Relaxed structures: Fm-3m Rh(100) on P63/m Nb3Te4(11-20)

10 cells of Rh(100) on 1 of Nb3Te4(11-20), with [001] along [0001]; the film is strained by −1.8% and −3.9% in the plane and +2.5% along its normal. The learned potential PET-MAD placed the film on the substrate, for up to three pairs of terminations. DFT then relaxed up to 6 Å on each side of the interface, with the rest of the substrate held and the rest of the film rigid, and the same atoms of each slab alone.

The interface (18 Nb, 70 Rh and 24 Te atoms), relaxed in r2SCAN+rVV10:
112
Lattice="3.6482 0 0 0 18.6229 0 0 0 43.2" pbc="T T F"
Te 0.914 3.087 7.093
Nb 2.739 1.362 8.354
Te 0.914 12.876 8.53
Te 0.915 17.906 8.585
Nb 2.736 4.373 9.087
Te 0.913 6.474 9.375
Nb 0.912 15.296 9.787
Te 2.736 9.895 10.649
Nb 2.738 13.258 10.607
Te 2.733 2.257 10.902
Nb 0.91 4.418 11.296
Te 2.736 15.823 11.775
Nb 0.912 8.352 12.082
Te 2.737 6.181 12.733
Te 0.915 12.452 12.745
Nb 2.736 10.254 13.432
Te 0.912 3.138 13.883
Nb 2.736 14.073 14.303
Te 0.912 8.71 14.864
Te 0.912 16.086 14.924
Nb 0.912 5.705 14.97
Nb 2.736 3.607 15.936
Te 2.736 0.601 16.042
Te 2.736 11.848 15.982
Nb 0.912 13.861 16.603
Te 2.736 6.173 17.023
Nb 0.912 17.68 17.474
Te 0.91 3.259 18.19
Te 2.735 15.483 18.286
Nb 2.734 1.034 18.732
Nb 2.733 4.934 19.756
Te 0.908 7.213 19.811
Te 0.909 18.198 20.154
Te 0.908 12.682 20.271
Nb 0.909 15.389 20.611
Te 2.731 2.404 21.187
Te 2.73 10.263 22.297
Te 2.729 5.952 22.385
Nb 2.733 13.479 22.375
Te 2.733 16.459 22.498
Nb 0.906 3.745 22.704
Nb 0.905 8.133 22.664
Rh 0.903 13.353 24.349
Rh 0.902 5.956 24.382
Rh 2.726 0.323 24.604
Rh 0.902 2.153 24.579
Rh 2.727 4.01 24.569
Rh 2.726 7.853 24.644
Rh 0.902 9.704 24.608
Rh 2.726 11.561 24.587
Rh 2.726 15.112 24.639
Rh 0.902 17.058 24.584
Rh 0.902 0.294 26.533
Rh 2.726 2.167 26.498
Rh 0.902 4.046 26.548
Rh 2.726 5.926 26.474
Rh 2.726 9.676 26.52
Rh 0.902 11.566 26.536
Rh 0.902 15.198 26.516
Rh 2.726 17.08 26.493
Rh 0.902 7.796 26.577
Rh 2.726 13.357 26.556
Rh 0.902 2.19 28.45
Rh 0.902 5.912 28.423
Rh 0.902 17.079 28.447
Rh 2.726 0.326 28.453
Rh 2.726 4.055 28.451
Rh 2.726 7.78 28.473
Rh 0.902 9.655 28.455
Rh 2.726 11.503 28.462
Rh 0.902 13.376 28.474
Rh 2.726 15.238 28.458
Rh 0.902 0.332 30.396
Rh 2.726 2.195 30.396
Rh 0.902 4.057 30.396
Rh 2.726 5.919 30.396
Rh 0.902 7.782 30.396
Rh 2.726 9.644 30.396
Rh 0.902 11.506 30.396
Rh 2.726 13.368 30.396
Rh 0.902 15.231 30.396
Rh 2.726 17.093 30.396
Rh 2.726 0.333 32.336
Rh 0.901 2.195 32.336
Rh 2.726 4.058 32.336
Rh 0.901 5.92 32.336
Rh 2.726 7.782 32.336
Rh 0.901 9.644 32.336
Rh 2.726 11.507 32.336
Rh 0.901 13.369 32.336
Rh 2.726 15.231 32.336
Rh 0.901 17.093 32.336
Rh 0.902 0.331 34.269
Rh 2.726 2.193 34.269
Rh 0.902 4.055 34.269
Rh 2.726 5.918 34.269
Rh 0.902 7.78 34.269
Rh 2.726 9.642 34.269
Rh 0.902 11.504 34.269
Rh 2.726 13.367 34.269
Rh 0.902 15.229 34.269
Rh 2.726 17.091 34.269
Rh 2.728 0.332 36.154
Rh 0.904 2.195 36.154
Rh 2.728 4.057 36.154
Rh 0.904 5.919 36.154
Rh 2.728 7.781 36.154
Rh 0.904 9.644 36.154
Rh 2.728 11.506 36.154
Rh 0.904 13.368 36.154
Rh 2.728 15.231 36.154
Rh 0.904 17.093 36.154

The slab of P63/m Nb3Te4(11-20) alone (18 Nb and 24 Te atoms), relaxed in r2SCAN+rVV10:
42
Lattice="3.6482 0 0 0 18.6229 0 0 0 30.24" pbc="T T F"
Te 0.914 3.087 6.756
Nb 2.739 1.362 8.017
Te 0.914 12.876 8.193
Te 0.915 17.906 8.248
Nb 2.736 4.373 8.75
Te 0.913 6.474 9.038
Nb 0.912 15.296 9.45
Te 2.736 9.895 10.312
Nb 2.738 13.258 10.27
Te 2.733 2.257 10.565
Nb 0.91 4.418 10.959
Te 2.736 15.823 11.438
Nb 0.912 8.352 11.744
Te 2.737 6.181 12.396
Te 0.915 12.452 12.407
Nb 2.736 10.254 13.095
Te 0.912 3.138 13.546
Nb 2.736 14.073 13.966
Te 0.912 8.71 14.527
Nb 0.912 5.705 14.633
Te 0.912 16.086 14.587
Nb 2.736 3.607 15.599
Te 2.736 11.848 15.645
Te 2.736 0.601 15.705
Nb 0.912 13.861 16.266
Te 2.736 6.173 16.686
Nb 0.912 17.68 17.137
Te 0.912 3.123 17.84
Te 2.736 15.489 17.824
Nb 2.736 0.948 18.489
Te 0.912 12.287 18.84
Nb 2.736 4.922 19.312
Te 0.912 7.064 19.72
Te 0.912 18.016 19.925
Nb 0.912 14.832 20.036
Nb 2.736 12.778 20.836
Te 2.735 2.806 21.179
Nb 0.911 4.9 21.476
Te 2.737 10.121 22.057
Te 2.736 15.141 22.145
Nb 0.913 8.048 22.234
Te 2.737 6.286 23.397

The strained slab of Fm-3m Rh(100) alone (70 Rh atoms), relaxed in r2SCAN+rVV10:
70
Lattice="3.6482 0 0 0 18.6229 0 0 0 25.6" pbc="T T F"
Rh 2.722 0.373 7.042
Rh 0.898 2.234 7.042
Rh 2.723 4.097 7.042
Rh 0.898 5.959 7.042
Rh 2.722 7.821 7.043
Rh 0.898 9.685 7.042
Rh 2.722 11.545 7.043
Rh 0.898 13.407 7.043
Rh 2.722 15.271 7.042
Rh 0.898 17.132 7.042
Rh 0.896 0.37 8.927
Rh 2.72 2.233 8.928
Rh 0.896 4.095 8.928
Rh 2.72 5.957 8.927
Rh 0.896 7.82 8.927
Rh 2.72 9.682 8.928
Rh 0.896 11.544 8.928
Rh 2.72 13.406 8.927
Rh 0.896 15.268 8.927
Rh 2.72 17.131 8.927
Rh 2.719 0.372 10.862
Rh 0.895 2.234 10.862
Rh 2.719 4.096 10.862
Rh 0.895 5.958 10.862
Rh 2.719 7.821 10.862
Rh 0.895 9.683 10.862
Rh 2.719 11.545 10.862
Rh 0.895 13.408 10.862
Rh 2.719 15.27 10.862
Rh 0.896 17.132 10.862
Rh 0.896 0.372 12.801
Rh 2.72 2.235 12.801
Rh 0.896 4.097 12.801
Rh 2.72 5.959 12.801
Rh 0.896 7.821 12.801
Rh 2.72 9.684 12.801
Rh 0.896 11.546 12.801
Rh 2.72 13.408 12.801
Rh 0.896 15.271 12.801
Rh 2.72 17.133 12.801
Rh 2.72 0.373 14.74
Rh 0.896 2.235 14.74
Rh 2.72 4.097 14.74
Rh 0.896 5.96 14.74
Rh 2.72 7.822 14.74
Rh 0.896 9.684 14.74
Rh 2.72 11.546 14.74
Rh 0.896 13.409 14.74
Rh 2.72 15.271 14.74
Rh 0.896 17.133 14.74
Rh 0.896 0.371 16.674
Rh 2.72 2.233 16.674
Rh 0.896 4.095 16.674
Rh 2.72 5.957 16.674
Rh 0.896 7.82 16.674
Rh 2.72 9.682 16.674
Rh 0.896 11.544 16.674
Rh 2.72 13.407 16.674
Rh 0.896 15.269 16.674
Rh 2.72 17.131 16.674
Rh 2.722 0.372 18.558
Rh 0.898 2.234 18.558
Rh 2.722 4.097 18.558
Rh 0.898 5.959 18.558
Rh 2.722 7.821 18.558
Rh 0.898 9.684 18.558
Rh 2.722 11.546 18.558
Rh 0.898 13.408 18.558
Rh 2.722 15.27 18.558
Rh 0.898 17.133 18.558
